Relaxed structures: P4/mmm TiAl(001) on I-42d MgGeAs2(110)

12 cells of TiAl(001) on 2 of MgGeAs2(110), with [100] along [1-10]; the film is strained by −0.1% and −1.4% in the plane and +1.0% along its normal. The learned potential PET-MAD placed the film on the substrate, for up to three pairs of terminations. DFT then relaxed up to 6 Å on each side of the interface, with the rest of the substrate held and the rest of the film rigid, and the same atoms of each slab alone.

The interface (36 Al, 44 As, 22 Ge, 22 Mg and 36 Ti atoms), relaxed in r2SCAN+rVV10:
160
Lattice="5.0837 6.695 0 -8.8169 6.695 0 0 0 48" pbc="T T F"
As -6.349 7.33 7.207
As 0.602 7.33 7.207
As -1.731 4.189 7.578
As -3.597 10.884 7.578
Mg -6.001 9.782 7.982
Mg 0.949 9.782 7.982
Ge -8.328 6.536 8.073
Ge -1.378 6.536 8.073
As -1.062 0.876 9.584
Mg -5.393 6.704 9.604
Mg 1.557 6.704 9.604
As -2.928 7.571 9.584
Ge -0.911 3.312 9.699
Ge -2.778 10.007 9.699
As 1.388 4.115 9.867
As -0.479 10.809 9.867
As -2.069 4.086 11.719
As -3.935 10.781 11.719
Ge -4.387 3.351 11.846
Mg -1.876 6.686 11.836
Mg 5.074 6.686 11.836
Ge -6.253 10.046 11.846
As -6.366 7.608 11.903
As 0.585 7.608 11.903
As -5.448 4.267 13.83
As 1.503 4.267 13.83
Mg -0.933 3.348 13.934
Ge -5.342 6.695 13.934
Ge 1.609 6.695 13.934
Mg -2.8 10.043 13.934
As -3.031 7.449 14.037
As 3.919 7.449 14.037
As -6.507 7.449 15.931
As 0.444 7.449 15.931
Ge 0 0 16.035
Mg -4.408 3.348 16.035
Mg 2.542 3.348 16.035
Ge -1.867 6.695 16.035
As -1.973 4.267 16.139
As -3.839 10.962 16.139
As -1.039 0.92 18.033
As -2.906 7.614 18.033
Ge -0.933 3.348 18.137
Mg -5.342 6.695 18.137
Mg 1.609 6.695 18.137
Ge -2.8 10.043 18.137
As 1.377 4.102 18.241
As -0.49 10.797 18.241
As -2.098 4.102 20.134
As -3.965 10.797 20.134
Mg 0 0 20.238
Ge -4.408 3.348 20.238
Ge 2.542 3.348 20.238
Mg -1.867 6.695 20.238
As -6.381 7.614 20.342
As 0.569 7.614 20.342
As -5.448 4.267 22.236
As 1.503 4.267 22.236
Mg -0.933 3.348 22.34
Ge -5.342 6.695 22.34
Ge 1.609 6.695 22.34
Mg -2.8 10.043 22.34
As -3.031 7.449 22.444
As 3.919 7.449 22.444
Ge 0.032 0.043 24.434
Ge -1.882 6.749 24.443
As -6.446 7.395 24.396
As 0.471 7.403 24.355
Mg 0.723 9.954 24.364
As -2.014 4.331 24.536
Mg -6.27 10.011 24.46
As -3.875 11.013 24.565
As -2.984 7.654 26.408
As -0.944 0.945 26.469
Ge -0.987 3.44 26.536
Mg 1.722 6.667 26.54
Ge -2.709 10.145 26.511
Mg -5.305 6.388 26.567
As -0.344 10.461 26.649
As 1.383 4.076 26.677
Mg 0.692 1.7 28.341
Mg -1.599 6.839 28.406
As 1.338 7.686 28.93
Ge -0.498 9.565 28.905
As -3.163 10.95 28.884
As -1.736 3.744 28.951
Ge 2.048 4.01 29.037
As -6.023 6.88 29.007
Ti -1.577 1.468 30.645
Ti -3.721 3.152 30.733
Ti -5.966 4.772 30.738
Ti -8.171 6.423 30.683
Ti -2.533 9.232 30.692
Ti -4.833 10.921 30.706
Ti 0.112 3.656 30.769
Ti 1.782 5.948 30.781
Ti -4.247 6.978 30.794
Ti -6.513 8.666 30.785
Ti -2.052 5.365 30.87
Ti -0.403 7.625 30.86
Al 0.37 1.692 32.735
Al 2.079 3.954 32.746
Al 3.781 6.199 32.706
Al -6.241 6.72 32.735
Al -4.522 8.974 32.711
Al -2.849 11.196 32.718
Al -1.81 3.376 32.758
Al -4.035 5.058 32.754
Al -0.113 5.634 32.766
Al -2.34 7.321 32.773
Al 1.594 7.881 32.756
Al -0.635 9.561 32.762
Ti 1.836 5.908 34.739
Ti -6.483 8.693 34.746
Ti -4.789 10.929 34.748
Ti -1.555 1.44 34.768
Ti -3.766 3.122 34.773
Ti 0.137 3.667 34.754
Ti -5.977 4.785 34.764
Ti -2.072 5.346 34.752
Ti -8.186 6.457 34.756
Ti -4.284 7.023 34.75
Ti -0.374 7.591 34.756
Ti -2.597 9.263 34.768
Al 0.385 1.722 36.79
Al -1.819 3.395 36.79
Al 2.08 3.953 36.79
Al -4.023 5.069 36.79
Al -0.125 5.627 36.79
Al 3.774 6.185 36.79
Al -6.228 6.743 36.79
Al -2.329 7.301 36.79
Al 1.57 7.859 36.79
Al -4.533 8.974 36.79
Al -0.634 9.532 36.79
Al -2.838 11.206 36.79
Ti -1.563 1.442 38.848
Ti -3.767 3.116 38.848
Ti 0.131 3.674 38.848
Ti -5.972 4.79 38.848
Ti -2.073 5.348 38.848
Ti 1.826 5.906 38.848
Ti -8.176 6.464 38.848
Ti -4.277 7.022 38.848
Ti -0.378 7.58 38.848
Ti -6.481 8.695 38.848
Ti -2.582 9.253 38.848
Ti -4.787 10.927 38.848
Al 0.384 1.723 40.788
Al -1.82 3.397 40.788
Al 2.079 3.955 40.788
Al -4.024 5.071 40.788
Al -0.125 5.629 40.788
Al 3.773 6.187 40.788
Al -6.229 6.744 40.788
Al -2.33 7.302 40.788
Al 1.569 7.86 40.788
Al -4.534 8.976 40.788
Al -0.635 9.534 40.788
Al -2.839 11.208 40.788

The strained slab of P4/mmm TiAl(001) alone (36 Al and 36 Ti atoms), relaxed in r2SCAN+rVV10:
72
Lattice="5.0837 6.695 0 -8.8169 6.695 0 0 0 23.04" pbc="T T F"
Ti -1.559 1.443 6.483
Ti -3.764 3.117 6.483
Ti 0.135 3.674 6.483
Ti -5.97 4.791 6.483
Ti -2.07 5.348 6.482
Ti 1.83 5.906 6.483
Ti -8.173 6.465 6.484
Ti -4.275 7.023 6.483
Ti -0.375 7.581 6.482
Ti -6.479 8.696 6.483
Ti -2.58 9.255 6.483
Ti -4.784 10.928 6.483
Al 0.389 1.722 8.441
Al -1.815 3.396 8.44
Al 2.084 3.954 8.441
Al -4.019 5.07 8.44
Al -0.121 5.627 8.44
Al 3.778 6.185 8.441
Al -6.224 6.743 8.441
Al -2.325 7.301 8.44
Al 1.574 7.859 8.44
Al -4.529 8.975 8.441
Al -0.63 9.533 8.44
Al -2.835 11.207 8.441
Ti -1.561 1.443 10.503
Ti -3.765 3.117 10.503
Ti 0.134 3.675 10.503
Ti -5.969 4.791 10.503
Ti -2.07 5.349 10.503
Ti 1.829 5.907 10.503
Ti -8.173 6.464 10.504
Ti -4.274 7.022 10.503
Ti -0.376 7.58 10.503
Ti -6.478 8.696 10.504
Ti -2.58 9.254 10.503
Ti -4.784 10.928 10.504
Al 0.389 1.722 12.522
Al -1.815 3.396 12.522
Al 2.084 3.954 12.522
Al -4.019 5.07 12.522
Al -0.12 5.628 12.522
Al 3.778 6.186 12.522
Al -6.223 6.743 12.522
Al -2.325 7.301 12.522
Al 1.574 7.859 12.522
Al -4.529 8.975 12.522
Al -0.63 9.533 12.522
Al -2.834 11.207 12.522
Ti -1.559 1.443 14.581
Ti -3.763 3.117 14.581
Ti 0.136 3.675 14.581
Ti -5.967 4.791 14.581
Ti -2.069 5.349 14.581
Ti 1.83 5.907 14.581
Ti -8.172 6.465 14.581
Ti -4.273 7.022 14.581
Ti -0.374 7.58 14.581
Ti -6.477 8.696 14.581
Ti -2.578 9.254 14.581
Ti -4.782 10.928 14.581
Al 0.388 1.724 16.52
Al -1.816 3.398 16.52
Al 2.083 3.955 16.52
Al -4.02 5.071 16.52
Al -0.121 5.629 16.52
Al 3.777 6.187 16.52
Al -6.224 6.745 16.52
Al -2.326 7.303 16.52
Al 1.573 7.861 16.52
Al -4.53 8.977 16.52
Al -0.631 9.535 16.52
Al -2.835 11.208 16.52
